Relaxed structures from a DFT study of SiH adsorbed on Ni(111)

They can include metastable forms and reference structures, such as a clean host or a free molecule. Learned potentials proposed many of the starting structures, and made any amorphous part.

A slab (HNi64Si, net moment 38.2 μB), relaxed in rev-vdW-DF2 with the first 32 atoms held:
66
Lattice="9.8909 0 0 -4.9455 8.5658 0 0 0 22.5" pbc="T T F"
Ni 0 0 6
Ni 2.473 0 6
Ni 4.946 0 6
Ni 7.418 0 6
Ni -1.236 2.141 6
Ni 1.236 2.141 6
Ni 3.709 2.141 6
Ni 6.182 2.141 6
Ni -2.473 4.283 6
Ni 0 4.283 6
Ni 2.473 4.283 6
Ni 4.946 4.283 6
Ni -3.709 6.424 6
Ni -1.236 6.424 6
Ni 1.236 6.424 6
Ni 3.709 6.424 6
Ni 0 1.428 8.019
Ni 2.473 1.428 8.019
Ni 4.946 1.428 8.019
Ni 7.418 1.428 8.019
Ni -1.236 3.569 8.019
Ni 1.236 3.569 8.019
Ni 3.709 3.569 8.019
Ni 6.182 3.569 8.019
Ni -2.473 5.71 8.019
Ni 0 5.71 8.019
Ni 2.473 5.71 8.019
Ni 4.946 5.71 8.019
Ni -3.709 7.852 8.019
Ni -1.236 7.852 8.019
Ni 1.236 7.852 8.019
Ni 3.709 7.852 8.019
Ni 1.245 0.713 10.034
Ni 3.72 0.711 10.032
Ni 6.184 0.711 10.032
Ni 8.658 0.712 10.033
Ni 0.006 2.852 10.034
Ni 2.479 2.857 10.032
Ni 4.95 2.852 10.021
Ni 7.422 2.855 10.032
Ni -1.235 4.991 10.04
Ni 1.245 4.992 10.04
Ni 3.711 4.99 10.032
Ni 6.19 4.989 10.032
Ni -2.467 7.135 10.034
Ni 0.005 7.14 10.04
Ni 2.478 7.135 10.034
Ni 4.951 7.131 10.034
Ni -1.219 2.136 12.033
Ni 1.232 2.138 12.034
Ni -2.462 4.282 12.049
Ni 0.006 4.28 12.034
Ni 2.474 4.282 12.048
Ni -3.697 6.43 12.033
Ni -1.23 6.42 12.035
Ni 1.241 6.42 12.034
Ni 3.71 6.43 12.034
Ni -4.939 8.562 12.031
Ni -2.472 8.553 12.034
Ni 0.006 8.557 12.049
Ni 2.486 8.554 12.033
Ni 3.663 2.107 12.052
Ni 6.24 2.108 12.054
Ni 4.952 4.34 12.052
Si 4.949 2.853 13.656
H 4.946 2.855 15.158

A slab (HNi64Si, net moment 38.4 μB), relaxed in rev-vdW-DF2 with the first 32 atoms held:
66
Lattice="9.8909 0 0 -4.9455 8.5658 0 0 0 22.5" pbc="T T F"
Ni 0 0 6
Ni 2.473 0 6
Ni 4.946 0 6
Ni 7.418 0 6
Ni -1.236 2.141 6
Ni 1.236 2.141 6
Ni 3.709 2.141 6
Ni 6.182 2.141 6
Ni -2.473 4.283 6
Ni 0 4.283 6
Ni 2.473 4.283 6
Ni 4.946 4.283 6
Ni -3.709 6.424 6
Ni -1.236 6.424 6
Ni 1.236 6.424 6
Ni 3.709 6.424 6
Ni 0 1.428 8.019
Ni 2.473 1.428 8.019
Ni 4.946 1.428 8.019
Ni 7.418 1.428 8.019
Ni -1.236 3.569 8.019
Ni 1.236 3.569 8.019
Ni 3.709 3.569 8.019
Ni 6.182 3.569 8.019
Ni -2.473 5.71 8.019
Ni 0 5.71 8.019
Ni 2.473 5.71 8.019
Ni 4.946 5.71 8.019
Ni -3.709 7.852 8.019
Ni -1.236 7.852 8.019
Ni 1.236 7.852 8.019
Ni 3.709 7.852 8.019
Ni 1.247 0.71 10.039
Ni 3.716 0.712 10.031
Ni 6.187 0.711 10.031
Ni 8.656 0.709 10.039
Ni 0.006 2.851 10.032
Ni 2.475 2.854 10.025
Ni 4.95 2.85 10.031
Ni 7.426 2.853 10.024
Ni -1.233 4.995 10.033
Ni 1.243 4.994 10.032
Ni 3.717 4.989 10.039
Ni 6.185 4.989 10.04
Ni -2.465 7.14 10.04
Ni 0.006 7.132 10.024
Ni 2.477 7.139 10.039
Ni 4.952 7.135 10.033
Ni -1.223 2.141 12.03
Ni 1.236 2.143 12.03
Ni -2.459 4.283 12.031
Ni 0.006 4.28 12.032
Ni 2.471 4.283 12.03
Ni -3.703 6.421 12.033
Ni -1.23 6.413 12.031
Ni 1.243 6.413 12.03
Ni 3.717 6.421 12.032
Ni -4.939 8.56 12.032
Ni 3.675 2.161 12.061
Ni 6.231 2.163 12.059
Ni 4.952 4.285 12.054
Ni 0.006 8.512 12.059
Ni -2.472 8.559 12.054
Ni 2.485 8.559 12.056
Si 4.958 1.42 13.675
H 4.965 1.416 15.175
